Relaxed surfaces of CaLu2O4 (Fd-3m)

Miller indices refer to the conventional cell with roughly a = 9.3 Å. A slab's termination, or an adsorbate's site, needn't be the most stable one. Unless it was free, the lattice is the bulk crystal's, which may come from another functional.

A (100) slab (12 Ca, 24 Lu and 48 O atoms), relaxed in r2SCAN:
84
Lattice="9.4259 0 0 0 9.4259 0 0 0 29.3789" pbc="T T F"
Ca 1.961 9.034 8.454
O 2.115 2.296 8.704
O 4.652 9.185 8.69
O 0.2 4.48 8.78
O 6.837 7.269 8.777
O 9.25 0.108 8.87
Lu 9.349 2.398 8.914
Lu 2.324 4.562 8.887
O 2.462 6.898 8.873
Lu 4.753 6.994 8.902
Lu 6.918 9.395 8.877
O 7.202 2.113 8.995
O 4.468 4.848 8.99
Ca 8.228 5.871 9.796
Ca 3.732 1.368 9.943
O 7.127 0.105 11.002
O 9.27 2.181 11.043
O 2.466 4.776 11.012
O 4.541 6.918 11.03
O 2.182 9.263 11.006
Lu 7.051 2.38 11.129
Lu 4.745 4.704 11.122
Lu 2.303 7.003 11.111
Lu 9.351 9.365 11.108
O 6.954 4.592 11.275
O 0.098 7.163 11.257
O 4.867 2.526 11.37
Ca 1.147 3.504 12.327
Ca 5.871 8.203 12.318
O 2.232 7.222 13.313
O 0.142 9.297 13.31
Lu 2.356 0.019 13.426
O 6.946 2.49 13.402
O 4.85 4.6 13.398
Lu 4.727 2.39 13.547
Lu 7.08 4.717 13.48
Lu 9.421 7.058 13.474
O 4.561 0.146 13.56
O 9.315 4.838 13.63
O 7.214 6.937 13.615
O 2.473 2.233 13.671
Ca 8.268 1.171 14.661
Ca 3.502 5.884 14.661
O 2.473 0.108 15.652
O 7.214 4.83 15.708
O 9.315 6.93 15.693
O 4.561 2.196 15.762
Lu 9.421 4.71 15.848
Lu 7.08 7.051 15.842
Lu 4.727 9.377 15.775
Lu 2.356 2.322 15.896
O 4.85 7.167 15.924
O 6.946 9.278 15.921
O 0.142 2.47 16.012
O 2.232 4.545 16.009
Ca 5.871 3.564 17.004
Ca 1.147 8.263 16.995
O 6.954 7.176 18.047
O 4.867 9.242 17.953
O 0.098 4.605 18.066
Lu 9.351 2.403 18.214
Lu 2.303 4.764 18.211
Lu 4.745 7.064 18.2
Lu 7.051 9.387 18.193
O 9.27 0.16 18.279
O 7.127 2.236 18.321
O 2.182 2.505 18.317
O 4.541 4.849 18.292
O 2.466 6.991 18.311
Ca 3.732 0.973 19.379
Ca 8.228 5.897 19.526
O 7.202 0.229 20.327
O 4.468 6.919 20.332
Lu 6.918 2.373 20.445
Lu 4.753 4.773 20.42
O 2.462 4.87 20.449
Lu 2.324 7.205 20.436
Lu 9.349 9.37 20.408
O 9.25 2.234 20.452
O 6.837 4.498 20.546
O 0.2 7.287 20.542
O 2.115 0.046 20.619
O 4.652 2.582 20.633
Ca 1.961 2.733 20.868
